Relaxed structures from a DFT study of a regular O atom near the interface of amorphous HfO2 on amorphous InGaZn4O7

They can include metastable forms and reference structures, such as a clean host or a free molecule. Learned potentials proposed many of the starting structures, and made any amorphous part.

A reaction's end (Ga11HHf40In11O157Zn44, charge +1), relaxed in r2SCAN:
264
Lattice="11 0 0 0 11 0 0 0 26.5684" pbc="T T T"
O 4.385 8.62 0.168
O 10.958 7.126 0.567
O 2.941 6.479 0.66
In 1.513 2.538 0.782
O 6.802 8.938 0.88
O 9.722 9.501 0.88
Zn 0.167 10.77 1.03
Zn 7.357 7.071 1.096
O 6.166 5.535 1.335
Zn 5.934 1.777 1.381
O 1.289 4.469 1.45
Zn 2.832 8.349 1.457
O 5.235 10.948 1.537
O 1.849 9.96 1.569
In 7.982 10.494 1.58
Zn 4.413 6.022 1.959
Zn 3.392 0.011 2.061
O 10.95 1.556 2.123
Zn 10.165 7.934 2.173
O 7.893 1.414 2.336
O 2.795 1.882 2.318
Zn 5.565 9.063 2.457
O 5.503 3.174 2.617
O 8.95 4.152 2.645
Ga 9.357 2.399 2.677
Zn 6.962 4.371 2.696
O 8.43 7.249 2.782
O 4.228 7.783 2.897
Zn 1.452 5.118 3.205
Zn 1.344 1.569 3.562
O 3.436 5.375 3.603
O 7.021 9.931 3.566
In 3.792 3.219 3.71
O 0.126 6.473 3.675
O 10.265 9.169 3.905
O 3.915 10.681 4.009
In 9.057 5.718 4.132
Zn 5.759 0.216 4.354
O 1.671 3.394 4.396
Zn 8.201 8.682 4.427
O 9.876 2.022 4.605
H 10.707 2.538 4.634
O 7.126 4.87 4.636
Ga 3.607 7.006 4.624
O 2.191 8.342 4.57
Ga 0.405 7.942 4.764
Zn 10.201 10.927 4.753
O 5.027 2.068 5.043
O 1.228 0.303 5.08
Ga 2.746 10.003 5.174
Zn 6.353 3.373 5.478
O 8.281 7.215 5.669
O 5.048 7.366 5.716
Zn 1.063 4.677 5.885
O 10.058 4.994 5.891
Zn 6.541 6.146 6.107
O 8.914 10.455 6.088
O 2.39 6.081 6.22
Zn 9.443 3.242 6.426
O 6.009 10.841 6.361
Ga 1.174 1.385 6.648
O 0.102 7.962 6.573
Zn 5.374 8.974 6.742
Zn 4.672 1.297 6.765
O 7.73 2.442 6.801
Ga 7.675 0.504 6.947
O 0.432 3.028 6.921
O 5.341 4.515 6.871
O 3.295 9.482 6.883
In 9.462 6.631 7.346
O 2.839 1.121 7.361
Zn 10.215 9.598 7.386
Zn 3.711 5.325 7.479
Zn 1.986 7.686 7.547
O 0.069 0.355 7.695
O 7.63 5.532 7.96
O 6.348 8.345 8.343
In 6.529 3.674 8.445
O 5.205 2.015 8.5
Ga 2.665 10.476 8.464
Zn 0.666 3.922 8.741
O 10.677 5.585 8.727
O 9.397 8.42 8.744
O 7.686 0.273 8.753
O 3.47 6.922 8.824
O 1.42 9.138 8.805
O 2.616 4.167 8.872
Zn 3.316 2.379 9.222
Ga 0.236 0.954 9.445
Zn 4.635 8.365 9.456
Zn 5.733 0.56 9.643
In 6.747 6.476 9.606
O 4.188 10.259 9.589
O 2.046 0.809 9.812
O 10.681 2.632 9.805
In 7.699 9.359 9.814
O 5.34 4.915 10.017
In 10.952 8.972 10.329
Zn 8.255 1.37 10.438
O 7.357 3.138 10.408
In 3.284 5.539 10.448
O 10.098 10.909 10.382
Ga 10.288 5.937 10.468
O 8.436 6.141 10.873
O 6.058 8.017 10.854
O 4.082 2.112 11.041
O 0.56 7.128 11.046
O 6.899 0.002 11.103
Zn 5.574 3.375 11.382
In 3.324 0.002 11.534
O 8.951 8.885 11.498
Zn 8.415 4.289 11.638
O 10.418 4.572 11.721
Zn 10.762 2.648 11.775
O 1.575 9.814 11.903
O 2.29 4.611 12.069
O 3.714 6.927 12.062
Zn 2.067 7.977 12.172
O 9.077 1.621 12.292
Zn 9.416 10.651 12.253
Zn 2.74 2.682 12.397
Zn 8.307 7.407 12.553
Ga 5.168 7.968 12.583
O 4.713 9.76 12.578
O 1.014 1.835 12.963
Zn 6.374 10.801 12.957
Zn 0.555 5.465 13.077
O 5.135 4.036 13.167
O 6.555 7.039 13.409
O 3.703 0.955 13.457
O 8.174 4.121 13.556
Zn 3.47 5.126 13.622
Zn 1.043 10.885 13.696
O 6.534 1.638 13.782
O 1.395 7.129 13.766
Ga 8.267 2.291 13.872
O 9.561 6.673 13.871
O 10.212 9.984 13.875
Zn 6.478 5.103 13.977
Zn 10.75 8.135 14.334
O 7.171 9.598 14.278
O 2.944 3.221 14.387
O 10.927 4.279 14.629
Zn 4.075 10.277 14.6
Hf 4.798 2.25 14.683
O 4.524 8.216 14.701
O 2.182 9.733 14.87
Hf 1.131 2.705 14.988
O 9.32 1.536 15.178
Hf 9.277 5.27 15.339
O 3.103 5.767 15.44
Hf 2.583 7.726 15.413
Hf 8.749 10.333 15.375
Hf 6.513 7.855 15.525
O 0.984 0.867 15.603
O 7.262 5.904 15.608
O 4.76 0.695 16.014
O 5.096 3.777 16.039
O 8.473 8.35 16.111
O 8.196 3.765 16.222
O 0.649 7.94 16.152
O 7.534 0.471 16.539
O 10.256 10.001 16.624
O 1.834 3.323 16.809
Hf 1.317 10.281 16.867
O 5.374 6.572 17.011
O 5.876 9.108 17.006
Hf 3.384 4.65 17.13
O 9.814 6.027 17.121
Hf 8.732 2.075 17.22
O 2.909 8.778 17.178
Hf 6.599 4.719 17.373
Hf 10.105 8.032 17.467
Hf 5.843 0.075 17.662
O 1.948 0.698 18.087
O 10.246 3.516 18.066
Hf 4.473 7.927 18.188
O 10.152 1.029 18.292
O 7.242 2.864 18.327
O 2.975 6.237 18.339
Hf 0.907 2.304 18.511
O 4.886 4.272 18.503
O 0.35 9.376 18.644
O 7.682 5.817 18.74
O 8.757 8.661 18.924
O 7.489 0.281 19.006
O 4.726 9.881 18.967
O 5.093 1.49 19.211
O 2.31 3.801 19.223
Hf 9.564 5.112 19.183
O 0.27 6.818 19.318
Hf 9.354 10.605 19.565
O 5.621 7.412 19.838
Hf 4.183 3.227 20.087
Hf 1.833 5.666 20.098
Hf 7.199 1.981 20.307
Hf 7.652 7.678 20.29
O 8.639 3.632 20.385
Hf 1.062 8.771 20.387
O 0.613 1.985 20.51
O 2.39 10.306 20.583
Hf 4.353 10.964 20.561
O 2.727 7.554 20.663
O 8.974 1.117 20.849
O 10.931 4.664 20.751
O 8.968 6.393 20.94
O 5.896 3.409 21.108
O 10.864 10.333 21.053
O 3.329 1.665 21.177
O 3.561 4.978 21.221
O 8.336 9.511 21.296
O 6.16 0.512 21.438
Hf 10.002 2.737 21.564
Hf 4.683 7.358 21.682
Hf 1.577 0.727 21.838
O 4.716 9.429 21.885
O 10.947 7.959 22.071
O 6.708 7.96 22.165
O 1.395 5.907 22.337
Hf 10.205 5.886 22.468
O 7.854 2.522 22.687
O 5.736 5.872 22.675
Hf 6.602 10.015 22.698
O 1.691 3.19 22.894
Hf 9.892 9.862 22.857
O 10.827 1.127 22.961
Hf 6.529 4.051 22.97
O 1.585 9.71 23.011
O 10.288 3.923 23.218
Hf 2.912 4.614 23.151
O 8.274 5.473 23.443
O 3.579 7.326 23.383
Hf 1.546 7.689 23.46
O 4.612 3.454 23.617
O 8.276 10.868 23.576
O 2.394 0.96 23.775
O 8.834 8.256 23.794
Hf 7.104 7.058 24.101
O 5.714 0.585 24.251
Hf 0.503 2.475 24.47
O 10.967 6.718 24.502
O 6.047 8.876 24.51
Hf 7.756 1.502 24.645
Hf 4.069 1.859 24.843
O 2.46 5.689 24.847
O 10.759 9.696 24.771
Zn 9.114 4.15 24.909
O 7.158 3.567 24.981
Hf 1.824 10.425 24.989
O 9.532 2.092 25.138
O 5.595 6.12 25.286
O 2.136 8.419 25.292
O 2.383 2.944 25.497
Hf 3.912 7.173 25.475
Hf 9.846 8.094 25.645
O 10.97 4.11 25.744
O 3.647 0.022 25.808
O 8.204 6.958 25.911
O 0.826 0.896 26.074
Hf 5.561 10.173 26.052
O 7.256 0.422 26.344
Zn 5.884 4.395 26.269
O 5.057 2.616 26.396
Hf 1.081 5.659 26.381

A reaction's end (Ga11HHf40In11O157Zn44, charge +1), relaxed in r2SCAN:
264
Lattice="11 0 0 0 11 0 0 0 26.5684" pbc="T T T"
O 4.391 8.613 0.159
O 10.956 7.119 0.567
O 2.945 6.479 0.666
In 1.562 2.519 0.799
O 6.801 8.943 0.89
O 9.733 9.506 0.888
Zn 7.36 7.078 1.1
Zn 0.185 10.769 1.051
O 6.175 5.536 1.328
Zn 5.931 1.786 1.381
O 1.297 4.454 1.455
Zn 2.848 8.356 1.454
O 5.222 10.957 1.534
O 1.864 9.961 1.567
In 7.99 10.506 1.557
Zn 4.43 6.037 1.956
Zn 3.381 0.029 2.108
O 10.956 1.578 2.14
O 7.874 1.461 2.224
Zn 10.168 7.926 2.173
O 2.767 1.879 2.388
Zn 5.574 9.096 2.463
Ga 9.359 2.414 2.607
O 5.502 3.184 2.618
O 8.952 4.161 2.64
Zn 6.963 4.38 2.696
O 8.429 7.246 2.788
O 4.249 7.803 2.895
Zn 1.492 5.13 3.199
Zn 1.243 1.73 3.638
O 3.468 5.399 3.602
O 7.057 9.967 3.568
In 3.812 3.227 3.73
O 0.141 6.448 3.675
O 10.281 9.117 3.903
O 3.932 10.657 4.027
In 9.067 5.713 4.133
Zn 5.761 0.205 4.375
O 1.748 3.454 4.433
Zn 8.2 8.675 4.433
O 9.573 1.808 4.537
O 7.135 4.861 4.637
Ga 3.629 7.026 4.614
O 2.198 8.343 4.566
H 8.639 1.619 4.713
Ga 0.423 7.903 4.773
Zn 10.224 10.845 4.752
O 5.052 2.053 5.048
O 1.208 0.323 5.07
Ga 2.731 10.012 5.174
Zn 6.363 3.371 5.491
O 8.284 7.203 5.672
O 5.06 7.364 5.72
Zn 1.067 4.685 5.886
O 10.064 4.987 5.887
Zn 6.55 6.14 6.106
O 8.913 10.394 6.104
O 2.394 6.091 6.233
Zn 9.519 3.192 6.349
O 6.013 10.823 6.379
Ga 1.173 1.376 6.648
O 0.106 7.94 6.578
O 7.779 2.394 6.736
Zn 4.679 1.286 6.77
Zn 5.367 8.964 6.757
O 0.444 3.02 6.915
O 5.347 4.505 6.873
O 3.286 9.481 6.882
Ga 7.686 0.46 6.969
In 9.464 6.613 7.349
O 2.843 1.115 7.361
Zn 10.232 9.575 7.404
Zn 3.714 5.319 7.477
Zn 1.99 7.674 7.554
O 0.064 0.349 7.696
O 7.629 5.523 7.966
In 6.536 3.673 8.45
O 6.351 8.338 8.354
O 5.223 2.009 8.499
Ga 2.665 10.467 8.466
Zn 0.668 3.913 8.738
O 10.682 5.576 8.73
O 7.693 0.265 8.772
O 3.477 6.917 8.834
O 9.4 8.401 8.758
O 1.414 9.132 8.803
O 2.621 4.158 8.869
Zn 3.321 2.371 9.218
Ga 0.237 0.945 9.447
Zn 4.639 8.36 9.469
In 6.749 6.472 9.613
O 4.189 10.253 9.59
Zn 5.731 0.559 9.659
O 2.048 0.8 9.812
O 10.689 2.624 9.808
In 7.703 9.349 9.828
O 5.345 4.907 10.018
In 10.956 8.963 10.341
Zn 8.259 1.363 10.449
O 7.363 3.131 10.409
In 3.286 5.529 10.45
O 10.103 10.9 10.389
Ga 10.291 5.929 10.47
O 8.439 6.135 10.877
O 6.061 8.009 10.866
O 4.091 2.101 11.035
O 0.565 7.116 11.051
O 6.9 10.996 11.113
Zn 5.578 3.369 11.384
O 8.955 8.878 11.509
In 3.324 10.993 11.535
Zn 8.419 4.282 11.643
O 10.421 4.564 11.723
Zn 10.77 2.642 11.777
O 1.578 9.801 11.904
O 2.293 4.598 12.067
O 3.718 6.912 12.072
Zn 2.073 7.966 12.177
O 9.082 1.617 12.297
Zn 9.419 10.646 12.26
Zn 2.749 2.672 12.399
Zn 8.309 7.398 12.56
Ga 5.168 7.96 12.596
O 4.711 9.752 12.581
O 1.02 1.826 12.964
Zn 6.373 10.795 12.966
Zn 0.555 5.459 13.079
O 5.138 4.029 13.168
O 6.558 7.03 13.417
O 3.709 0.952 13.454
O 8.176 4.114 13.56
Zn 3.473 5.123 13.619
Zn 1.044 10.878 13.699
O 6.537 1.633 13.786
O 1.397 7.121 13.771
Ga 8.271 2.285 13.878
O 9.565 6.664 13.874
O 10.216 9.977 13.88
Zn 6.479 5.094 13.984
Zn 10.752 8.128 14.339
O 7.174 9.591 14.281
O 2.948 3.216 14.389
O 10.929 4.27 14.631
Zn 4.076 10.272 14.603
Hf 4.801 2.247 14.686
O 4.527 8.21 14.702
O 2.185 9.726 14.87
Hf 1.135 2.698 14.989
O 9.325 1.53 15.183
Hf 9.281 5.262 15.344
O 3.107 5.761 15.44
Hf 2.585 7.719 15.417
Hf 8.751 10.327 15.379
Hf 6.517 7.849 15.531
O 0.99 0.86 15.603
O 7.267 5.897 15.614
O 4.76 0.69 16.014
O 5.101 3.773 16.04
O 8.477 8.344 16.114
O 8.198 3.757 16.224
O 0.653 7.934 16.156
O 7.534 0.467 16.538
O 10.259 9.995 16.627
O 1.836 3.318 16.81
Hf 1.32 10.277 16.87
O 5.376 6.569 17.012
O 5.878 9.105 17.008
Hf 3.386 4.645 17.13
O 9.817 6.021 17.123
Hf 8.733 2.068 17.225
O 2.912 8.777 17.179
Hf 6.602 4.715 17.376
Hf 10.11 8.026 17.471
Hf 5.844 0.073 17.664
O 1.951 0.694 18.089
O 10.248 3.512 18.069
Hf 4.475 7.924 18.19
O 10.157 1.025 18.292
O 7.244 2.864 18.33
O 2.975 6.235 18.335
Hf 0.908 2.301 18.512
O 4.888 4.271 18.504
O 0.353 9.373 18.646
O 7.684 5.816 18.742
O 8.758 8.659 18.922
O 7.493 0.285 19.003
O 4.729 9.879 18.969
O 5.091 1.488 19.21
O 2.312 3.799 19.224
Hf 9.567 5.109 19.184
O 0.269 6.816 19.316
Hf 9.356 10.602 19.567
O 5.622 7.408 19.838
Hf 4.184 3.226 20.089
Hf 1.834 5.665 20.096
Hf 7.202 1.982 20.31
Hf 7.654 7.674 20.288
O 8.641 3.632 20.385
Hf 1.066 8.772 20.388
O 0.617 1.986 20.513
O 2.39 10.307 20.585
Hf 4.353 10.964 20.561
O 2.731 7.555 20.656
O 8.977 1.117 20.847
O 10.935 4.663 20.751
O 8.971 6.392 20.942
O 5.896 3.41 21.109
O 10.867 10.335 21.054
O 3.331 1.666 21.183
O 3.562 4.98 21.219
O 8.339 9.509 21.292
O 6.162 0.51 21.433
Hf 10.005 2.737 21.566
Hf 4.684 7.357 21.68
Hf 1.577 0.728 21.842
O 4.715 9.428 21.885
O 10.949 7.963 22.07
O 6.71 7.96 22.162
O 1.396 5.912 22.336
Hf 10.208 5.886 22.469
O 7.855 2.523 22.682
O 5.738 5.872 22.672
Hf 6.603 10.014 22.694
O 1.695 3.198 22.906
Hf 9.893 9.862 22.856
O 10.828 1.132 22.963
Hf 6.53 4.053 22.97
O 1.59 9.712 23.015
O 10.289 3.924 23.218
Hf 2.915 4.622 23.152
O 8.274 5.473 23.447
O 3.577 7.316 23.381
Hf 1.545 7.692 23.462
O 4.612 3.459 23.618
O 8.278 10.871 23.562
O 2.384 0.967 23.782
O 8.837 8.257 23.792
Hf 7.105 7.061 24.1
O 5.709 0.591 24.238
Hf 0.504 2.478 24.481
O 10.966 6.721 24.499
O 6.05 8.879 24.504
Hf 7.758 1.5 24.637
Hf 4.07 1.858 24.834
O 10.759 9.7 24.772
Zn 9.112 4.15 24.907
O 2.456 5.686 24.854
O 7.157 3.562 24.979
Hf 1.823 10.426 24.995
O 9.532 2.091 25.141
O 5.596 6.118 25.281
O 2.138 8.419 25.293
O 2.385 2.945 25.506
Hf 3.909 7.166 25.476
Hf 9.85 8.094 25.644
O 10.963 4.117 25.741
O 3.649 0.02 25.798
O 8.203 6.969 25.912
Hf 5.555 10.172 26.047
O 0.829 0.897 26.09
O 7.264 0.387 26.307
Zn 5.885 4.394 26.265
O 5.053 2.614 26.396
Hf 1.081 5.648 26.391

A reaction's end (Ga11HHf40In11O157Zn44, charge +1), relaxed in r2SCAN:
264
Lattice="11 0 0 0 11 0 0 0 26.5684" pbc="T T T"
O 4.373 8.608 0.147
In 2.486 2.62 0.514
O 2.925 6.464 0.647
O 10.952 7.106 0.595
O 6.797 8.964 0.871
O 9.688 9.539 0.904
Zn 0.151 10.875 1.018
Zn 7.343 7.074 1.104
Zn 5.848 1.729 1.34
O 1.499 4.299 1.282
O 6.144 5.536 1.312
Zn 2.796 8.318 1.434
O 1.827 9.941 1.439
In 7.962 10.526 1.627
O 5.159 10.905 1.575
Zn 4.395 5.996 1.964
Zn 10.145 7.954 2.167
Zn 3.331 10.898 2.173
O 2.777 1.797 2.38
O 5.359 3.22 2.442
Zn 5.551 9.027 2.481
O 10.54 0.997 2.614
O 7.65 1.368 2.572
O 8.894 4.065 2.616
Zn 6.898 4.33 2.672
O 8.434 7.178 2.761
Ga 9.16 2.303 2.91
O 4.193 7.761 2.868
Zn 1.469 5.023 3.051
Zn 1.193 1.65 3.445
O 3.433 5.342 3.594
O 7.024 9.838 3.557
O 0.174 6.33 3.681
In 3.782 3.192 3.753
O 10.274 9.011 3.89
In 9.059 5.648 4.111
O 3.961 10.627 4.051
Zn 5.823 0.222 4.297
O 1.627 3.392 4.331
Zn 8.222 8.615 4.405
O 2.191 8.335 4.543
Zn 10.243 10.896 4.45
H 10.662 2.793 4.644
O 7.098 4.85 4.59
Ga 3.59 6.986 4.62
O 9.838 2.279 4.752
Ga 0.437 7.828 4.751
O 1.233 0.305 5.028
O 5.075 2.078 5.004
Ga 2.719 10.007 5.179
Zn 6.394 3.371 5.525
O 8.274 7.178 5.661
O 5.057 7.364 5.672
Zn 1.057 4.701 5.834
O 10.061 5.024 5.916
O 9.005 10.553 5.938
Zn 6.54 6.142 6.085
O 2.411 6.082 6.19
O 6.061 10.851 6.314
Zn 9.471 3.273 6.514
Ga 1.161 1.381 6.585
O 0.127 7.947 6.558
Zn 4.692 1.269 6.726
Zn 5.393 8.98 6.689
O 7.735 2.464 6.84
Ga 7.741 0.512 6.884
O 0.496 3.054 6.927
O 5.355 4.524 6.872
O 3.309 9.462 6.872
O 2.847 1.104 7.292
In 9.476 6.639 7.341
Zn 10.219 9.629 7.263
Zn 3.716 5.327 7.474
Zn 2.009 7.699 7.537
O 0.091 0.357 7.678
O 7.65 5.521 7.963
O 6.357 8.347 8.303
Ga 2.683 10.493 8.435
O 5.203 2.011 8.471
In 6.537 3.67 8.456
O 7.725 0.265 8.697
Zn 0.701 3.938 8.732
O 10.695 5.596 8.729
O 9.412 8.47 8.674
O 3.489 6.918 8.807
O 1.462 9.143 8.806
O 2.648 4.18 8.882
Zn 3.337 2.383 9.205
Ga 0.263 0.97 9.416
Zn 4.646 8.375 9.414
Zn 5.767 0.554 9.589
In 6.761 6.479 9.589
O 4.21 10.271 9.565
O 2.075 0.831 9.779
O 10.7 2.644 9.792
In 7.713 9.364 9.768
O 5.367 4.915 10.031
In 10.948 8.985 10.263
Zn 8.293 1.36 10.411
O 7.373 3.123 10.41
O 10.125 10.936 10.373
In 3.314 5.549 10.452
Ga 10.308 5.94 10.469
O 6.079 8.031 10.818
O 8.452 6.144 10.864
O 4.091 2.125 11.041
O 0.553 7.161 11.037
O 6.92 0.01 11.064
Zn 5.592 3.367 11.393
In 3.356 0.015 11.514
O 8.964 8.896 11.459
Zn 8.433 4.288 11.622
O 10.439 4.575 11.721
Zn 10.774 2.645 11.762
O 1.602 9.849 11.902
O 3.721 6.973 12.023
O 2.318 4.63 12.085
Zn 2.063 8.002 12.144
Zn 9.45 10.646 12.241
O 9.092 1.618 12.288
Zn 2.751 2.688 12.393
Zn 8.328 7.421 12.525
Ga 5.189 7.983 12.542
O 4.746 9.776 12.568
Zn 6.409 10.812 12.93
O 1.025 1.844 12.963
Zn 0.583 5.463 13.073
O 5.149 4.044 13.18
O 6.57 7.064 13.386
O 3.723 0.961 13.46
O 8.186 4.125 13.544
Zn 3.477 5.106 13.662
O 1.411 7.138 13.747
Zn 1.064 10.889 13.682
O 6.542 1.642 13.776
Ga 8.276 2.292 13.858
Zn 6.496 5.129 13.95
O 9.56 6.686 13.863
O 10.225 9.989 13.878
Zn 10.761 8.135 14.328
O 7.191 9.617 14.281
O 2.955 3.218 14.386
O 10.937 4.285 14.626
Zn 4.093 10.283 14.585
Hf 4.809 2.255 14.693
O 4.538 8.226 14.7
O 2.195 9.751 14.873
Hf 1.138 2.705 14.982
O 9.319 1.545 15.18
Hf 9.276 5.273 15.317
Hf 2.598 7.732 15.388
Hf 8.769 10.339 15.389
O 3.099 5.772 15.473
Hf 6.53 7.876 15.512
O 0.981 0.878 15.624
O 7.258 5.918 15.593
O 4.777 0.698 16.021
O 5.087 3.779 16.069
O 0.661 7.936 16.141
O 8.48 8.36 16.122
O 8.185 3.777 16.218
O 7.551 0.469 16.567
O 10.275 9.99 16.641
O 1.845 3.324 16.801
Hf 1.331 10.263 16.86
O 5.384 6.567 17.02
O 5.891 9.11 17.017
O 9.803 6.022 17.099
Hf 8.739 2.092 17.215
Hf 3.381 4.663 17.175
O 2.928 8.757 17.164
Hf 6.598 4.734 17.37
Hf 10.125 8.015 17.473
Hf 5.845 0.078 17.674
O 1.962 0.669 18.099
O 10.244 3.514 18.068
Hf 4.49 7.93 18.182
O 10.14 1.018 18.288
O 7.256 2.876 18.337
O 2.993 6.25 18.419
Hf 0.911 2.281 18.477
O 4.898 4.29 18.53
O 0.416 9.316 18.64
O 7.695 5.843 18.755
O 7.478 0.278 19.04
O 8.79 8.659 18.952
O 4.71 9.887 18.975
O 5.099 1.492 19.223
O 2.311 3.796 19.198
Hf 9.586 5.12 19.182
O 0.225 6.732 19.288
Hf 9.337 10.622 19.594
O 5.606 7.421 19.861
Hf 4.178 3.233 20.104
Hf 1.813 5.629 20.142
Hf 7.211 2.002 20.308
Hf 7.654 7.654 20.283
O 8.656 3.634 20.419
Hf 1.067 8.786 20.418
O 0.592 1.941 20.457
Hf 4.362 10.975 20.578
O 2.403 10.292 20.679
O 10.932 4.645 20.77
O 2.667 7.506 20.806
O 8.974 1.142 20.882
O 8.944 6.37 20.981
O 5.912 3.434 21.105
O 10.857 10.335 21.06
O 3.33 1.673 21.181
O 3.455 4.834 21.313
O 8.345 9.529 21.318
O 6.168 0.536 21.458
Hf 10.055 2.758 21.564
Hf 4.686 7.382 21.72
Hf 1.545 0.767 21.858
O 4.769 9.44 21.886
O 10.964 7.901 22.042
O 6.741 7.947 22.174
O 1.35 5.804 22.414
Hf 10.162 5.895 22.52
O 1.451 2.964 22.733
O 5.715 5.893 22.684
Hf 6.681 10.003 22.66
O 7.814 2.531 22.774
Hf 9.97 9.871 22.921
O 10.789 1.062 23.049
Hf 6.476 4.066 22.976
O 1.366 9.693 23.084
O 10.195 3.921 23.249
Hf 2.701 4.378 23.215
O 3.617 7.475 23.433
Hf 1.573 7.637 23.444
O 4.571 3.416 23.533
O 8.223 5.463 23.516
O 8.303 10.853 23.637
O 2.558 0.783 23.695
O 8.889 8.25 23.808
Hf 7.098 7.091 24.132
O 5.754 0.596 24.233
O 10.968 6.769 24.513
O 6.118 8.93 24.517
Hf 7.743 1.507 24.636
Hf 4.12 1.713 24.6
Hf 0.332 2.503 24.559
O 2.424 5.729 24.8
O 10.703 9.823 24.935
O 7 3.515 25.048
Zn 8.989 4.21 24.969
Hf 1.79 10.413 25.044
O 2.336 3.092 25.058
O 9.46 2.108 25.295
O 5.585 6.129 25.285
O 2.095 8.426 25.302
Hf 3.893 7.158 25.471
O 10.854 4.22 25.695
Hf 9.851 8.126 25.687
O 3.664 0.042 25.815
O 8.203 6.989 25.93
Hf 5.545 10.15 26.098
O 0.991 1.075 26.153
Zn 5.76 4.381 26.296
O 4.6 2.657 26.416
Hf 1.053 5.647 26.357
O 7.113 0.591 26.461
